Relaxed structures from a DFT study of the ligand transfer Cl* + Al(CH3)3 → CH3* + AlCl(CH3)2, which hands CH3 to a top Ni atom (originally bonded to 5 Cl) on NiCl2(10-14)

They can include metastable forms and reference structures, such as a clean host or a free molecule. Learned potentials proposed many of the starting structures, and made any amorphous part.

A slab (AlC3Cl48H9Ni24, net moment 48 μB), relaxed in r2SCAN+rVV10 with the first 18 atoms held:
85
Lattice="12.4831 0 0 -4.6805 11.5724 0 0 0 25" pbc="T T F"
Cl 9.55 1.821 6
Cl 6.689 3.749 6
Cl 3.828 5.678 6
Cl 0.968 7.607 6
Cl -1.893 9.536 6
Cl 7.73 11.464 6
Cl 4.924 1.132 6.312
Cl 2.064 3.06 6.312
Cl -0.797 4.989 6.312
Cl 8.825 6.918 6.312
Cl 5.965 8.847 6.312
Cl 3.104 10.775 6.312
Ni 7.295 1.563 6.384
Ni 4.435 3.492 6.384
Ni 1.574 5.42 6.384
Ni -1.287 7.349 6.384
Ni 8.336 9.278 6.384
Ni 5.475 11.207 6.384
Cl 2.517 0.644 8.748
Ni 4.867 1.046 8.713
Cl 7.225 1.459 8.704
Ni 2.004 2.974 8.716
Cl 4.365 3.385 8.701
Ni -0.862 4.897 8.724
Cl 1.5 5.312 8.7
Ni 8.764 6.824 8.728
Cl -1.361 7.237 8.702
Cl 3.554 8.363 8.746
Ni 5.906 8.758 8.718
Cl 8.264 9.168 8.702
Cl 0.694 10.288 8.746
Ni 3.046 10.691 8.713
Cl 5.403 11.102 8.701
Cl -0.348 2.572 8.759
Cl 9.27 4.494 8.78
Cl 6.418 6.428 8.767
Ni 2.476 0.578 11.135
Cl 4.82 0.974 11.101
Cl 1.969 2.906 11.103
Cl -0.891 4.835 11.113
Cl 8.724 6.771 11.121
Ni 3.507 8.296 11.134
Cl 5.854 8.703 11.105
Ni 0.647 10.219 11.132
Cl 2.995 10.62 11.102
Cl 0.128 0.166 11.157
Cl 9.764 2.095 11.246
Ni -0.38 2.509 11.154
Ni 9.227 4.432 11.178
Cl 4.005 5.967 11.151
Ni 6.37 6.372 11.165
Cl 1.145 7.882 11.159
Cl -1.705 9.806 11.161
Cl 6.872 4.057 11.263
Ni 0.063 0.052 13.468
Ni 3.919 5.856 13.46
Ni 1.072 7.777 13.475
Ni -1.776 9.702 13.478
Cl 2.432 0.483 13.552
Cl 7.337 1.618 13.562
Ni 9.725 2.026 13.646
Cl -0.371 2.419 13.564
Cl 9.214 4.366 13.558
Cl 6.269 6.348 13.568
Cl 3.432 8.218 13.55
Cl 0.592 10.138 13.553
Ni 6.815 3.987 13.709
Cl 4.497 3.662 13.781
Cl 5.614 11.352 13.816
Cl 1.669 5.592 13.861
Cl -1.177 7.518 13.875
Cl 8.458 9.439 13.868
H 10.452 2.366 15.549
H 7.347 5.109 15.716
Al 7.579 2.21 15.758
C 6.931 4.137 15.982
C 9.543 2.097 16.105
H 5.868 4.241 16.196
H 5.401 1.125 16.514
H 9.74 1.106 16.519
H 2.041 11.538 16.608
C 6.453 1.01 16.79
H 9.595 2.827 16.926
H 7.408 3.968 16.967
H 6.525 1.179 17.869

A slab (AlC3Cl48H9Ni24, net moment 48 μB), relaxed in r2SCAN+rVV10 with the first 18 atoms held:
85
Lattice="12.4831 0 0 -4.6805 11.5724 0 0 0 25" pbc="T T F"
Cl 9.55 1.821 6
Cl 6.689 3.749 6
Cl 3.828 5.678 6
Cl 0.968 7.607 6
Cl -1.893 9.536 6
Cl 7.73 11.464 6
Cl 4.924 1.132 6.312
Cl 2.064 3.06 6.312
Cl -0.797 4.989 6.312
Cl 8.825 6.918 6.312
Cl 5.965 8.847 6.312
Cl 3.104 10.775 6.312
Ni 7.295 1.563 6.384
Ni 4.435 3.492 6.384
Ni 1.574 5.42 6.384
Ni -1.287 7.349 6.384
Ni 8.336 9.278 6.384
Ni 5.475 11.207 6.384
Ni 4.864 1.044 8.716
Cl 7.225 1.456 8.701
Ni 1.998 2.969 8.724
Cl 4.36 3.382 8.7
Ni -0.858 4.896 8.728
Cl 1.499 5.309 8.702
Cl 6.415 6.434 8.748
Ni 8.767 6.83 8.719
Cl -1.359 7.241 8.701
Cl 3.556 8.36 8.747
Ni 5.907 8.763 8.713
Cl 8.264 9.174 8.702
Cl 0.697 10.287 8.746
Ni 3.048 10.691 8.713
Cl 5.406 11.104 8.704
Cl 2.511 0.642 8.762
Cl -0.351 2.566 8.777
Cl 9.279 4.501 8.766
Cl 4.833 0.975 11.103
Cl 1.966 2.908 11.114
Cl -0.899 4.844 11.12
Ni 6.368 6.369 11.136
Cl 8.716 6.773 11.108
Ni 3.508 8.291 11.133
Cl 5.857 8.693 11.103
Ni 0.655 10.22 11.135
Cl 2.999 10.618 11.101
Cl 0.143 0.164 11.249
Ni 2.481 0.582 11.154
Ni -0.394 2.502 11.173
Cl 6.865 4.04 11.15
Ni 9.232 4.443 11.165
Cl 4.006 5.955 11.159
Cl 1.154 7.878 11.161
Cl -1.692 9.808 11.16
Cl 9.734 2.129 11.261
Ni 6.778 3.926 13.459
Ni 3.934 5.849 13.474
Ni 1.085 7.774 13.478
Ni -1.756 9.697 13.471
Ni 0.1 0.101 13.65
Cl 2.493 0.491 13.564
Cl -0.408 2.44 13.553
Cl 9.13 4.414 13.57
Cl 6.293 6.289 13.552
Cl 3.452 8.21 13.554
Cl 0.612 10.127 13.554
Cl 5.513 11.266 13.561
Ni 9.674 2.061 13.707
Cl 7.355 1.731 13.774
Cl 8.476 9.427 13.825
Cl 4.529 3.664 13.862
Cl 1.684 5.59 13.874
Cl -1.164 7.51 13.868
H 0.84 0.439 15.548
Al 10.437 0.295 15.753
H 10.306 3.171 15.751
C 9.807 2.229 15.979
C 12.405 0.19 16.095
H 8.743 2.4 16.134
H 3.587 10.772 16.51
H 7.913 10.782 16.538
H 4.914 9.62 16.612
C 4.639 10.664 16.79
H -0.035 0.944 16.896
H 10.196 2.009 16.992
H 4.706 10.837 17.868

A slab (AlC3Cl48H9Ni24, net moment 48 μB), relaxed in r2SCAN+rVV10 with the first 18 atoms held:
85
Lattice="12.4831 0 0 -4.6805 11.5724 0 0 0 25" pbc="T T F"
Cl 9.55 1.821 6
Cl 6.689 3.749 6
Cl 3.828 5.678 6
Cl 0.968 7.607 6
Cl -1.893 9.536 6
Cl 7.73 11.464 6
Cl 4.924 1.132 6.312
Cl 2.064 3.06 6.312
Cl -0.797 4.989 6.312
Cl 8.825 6.918 6.312
Cl 5.965 8.847 6.312
Cl 3.104 10.775 6.312
Ni 7.295 1.563 6.384
Ni 4.435 3.492 6.384
Ni 1.574 5.42 6.384
Ni -1.287 7.349 6.384
Ni 8.336 9.278 6.384
Ni 5.475 11.207 6.384
Ni 4.865 1.045 8.716
Cl 7.226 1.457 8.701
Ni 1.998 2.969 8.725
Cl 4.36 3.383 8.7
Ni -0.858 4.895 8.728
Cl 1.499 5.309 8.702
Cl 6.415 6.434 8.747
Ni 8.767 6.828 8.718
Cl -1.359 7.239 8.701
Cl 3.556 8.36 8.746
Ni 5.907 8.763 8.713
Cl 8.264 9.173 8.701
Cl 0.698 10.288 8.748
Ni 3.048 10.691 8.713
Cl 5.406 11.104 8.704
Cl 2.513 0.643 8.761
Cl -0.351 2.566 8.779
Cl 9.279 4.499 8.767
Cl 4.831 0.977 11.104
Cl 1.967 2.908 11.115
Cl -0.897 4.843 11.121
Ni 6.368 6.368 11.134
Cl 8.716 6.774 11.105
Ni 3.508 8.291 11.132
Cl 5.857 8.692 11.102
Ni 0.656 10.221 11.135
Cl 3.001 10.618 11.101
Cl 0.143 0.168 11.246
Ni 2.481 0.582 11.154
Ni -0.394 2.503 11.177
Cl 6.865 4.039 11.151
Ni 9.233 4.444 11.164
Cl 4.007 5.954 11.158
Cl 1.155 7.878 11.161
Cl -1.692 9.809 11.157
Cl 9.733 2.129 11.265
Ni 6.781 3.929 13.46
Ni 3.935 5.849 13.475
Ni 1.086 7.773 13.477
Ni -1.756 9.694 13.467
Ni 0.101 0.094 13.647
Cl 2.489 0.488 13.563
Cl -0.408 2.435 13.561
Cl 9.131 4.421 13.565
Cl 6.293 6.291 13.551
Cl 3.453 8.21 13.553
Cl 0.611 10.126 13.553
Cl 5.516 11.259 13.561
Ni 9.677 2.058 13.712
Cl 7.36 1.736 13.784
Cl 8.475 9.421 13.812
Cl 4.531 3.665 13.862
Cl 1.685 5.589 13.873
Cl -1.164 7.508 13.867
H 0.835 0.448 15.558
H 10.16 3.18 15.701
Al 10.442 0.273 15.758
C 9.788 2.196 15.986
C 12.409 0.155 16.099
H 8.729 2.266 16.229
H 3.595 10.729 16.485
H 7.931 10.731 16.495
H 4.937 9.601 16.649
C 4.641 10.644 16.794
H -0.038 0.868 16.936
H 10.305 2.052 16.954
H 4.678 10.846 17.868

A slab (CCl47H3Ni24, net moment 47.3 μB), relaxed in r2SCAN+rVV10 with the first 18 atoms held:
75
Lattice="12.4831 0 0 -4.6805 11.5724 0 0 0 25" pbc="T T F"
Cl 9.55 1.821 6
Cl 6.689 3.749 6
Cl 3.828 5.678 6
Cl 0.968 7.607 6
Cl -1.893 9.536 6
Cl 7.73 11.464 6
Cl 4.924 1.132 6.312
Cl 2.064 3.06 6.312
Cl -0.797 4.989 6.312
Cl 8.825 6.918 6.312
Cl 5.965 8.847 6.312
Cl 3.104 10.775 6.312
Ni 7.295 1.563 6.384
Ni 4.435 3.492 6.384
Ni 1.574 5.42 6.384
Ni -1.287 7.349 6.384
Ni 8.336 9.278 6.384
Ni 5.475 11.207 6.384
Ni 4.87 1.046 8.711
Cl 7.227 1.459 8.699
Ni 1.992 2.965 8.725
Cl 4.353 3.385 8.702
Ni -0.86 4.892 8.738
Cl 1.494 5.306 8.706
Ni 8.769 6.827 8.724
Cl -1.359 7.235 8.706
Cl 3.559 8.363 8.748
Ni 5.91 8.768 8.714
Cl 8.269 9.172 8.699
Ni 3.051 10.693 8.715
Cl 5.404 11.108 8.7
Cl 2.521 0.64 8.75
Cl -0.358 2.568 8.769
Cl 9.28 4.497 8.782
Cl 6.418 6.44 8.751
Cl 0.704 10.286 8.751
Ni 2.498 0.583 11.14
Cl 4.847 0.982 11.09
Cl 1.94 2.888 11.121
Cl 6.86 4.052 11.146
Cl -0.905 4.812 11.149
Ni 6.368 6.378 11.138
Cl 8.718 6.777 11.114
Ni 3.509 8.295 11.133
Cl 5.86 8.707 11.109
Ni 0.668 10.23 11.138
Cl 3.014 10.623 11.108
Cl 0.126 0.133 11.152
Ni -0.424 2.469 11.165
Ni 9.224 4.433 11.183
Cl 4.006 5.963 11.156
Cl 1.153 7.887 11.165
Cl -1.687 9.817 11.189
Cl 9.718 2.095 11.266
Ni 0.324 0.106 13.446
Ni 6.756 3.944 13.455
Ni 3.924 5.861 13.473
Ni 1.09 7.781 13.483
Ni -1.708 9.736 13.511
Cl 2.605 0.534 13.568
Cl -0.475 2.239 13.58
Cl 9.113 4.432 13.586
Cl 6.286 6.302 13.552
Cl 3.458 8.22 13.552
Cl 0.648 10.137 13.556
Cl 7.29 1.737 13.707
Ni 9.569 2.129 13.74
Cl 4.509 3.68 13.854
Cl 1.673 5.597 13.867
Cl -1.164 7.545 13.894
Cl 8.493 9.534 13.938
H 9.963 0.716 15.734
C 9.723 1.783 15.661
H 10.534 2.387 16.066
H 8.779 1.988 16.16
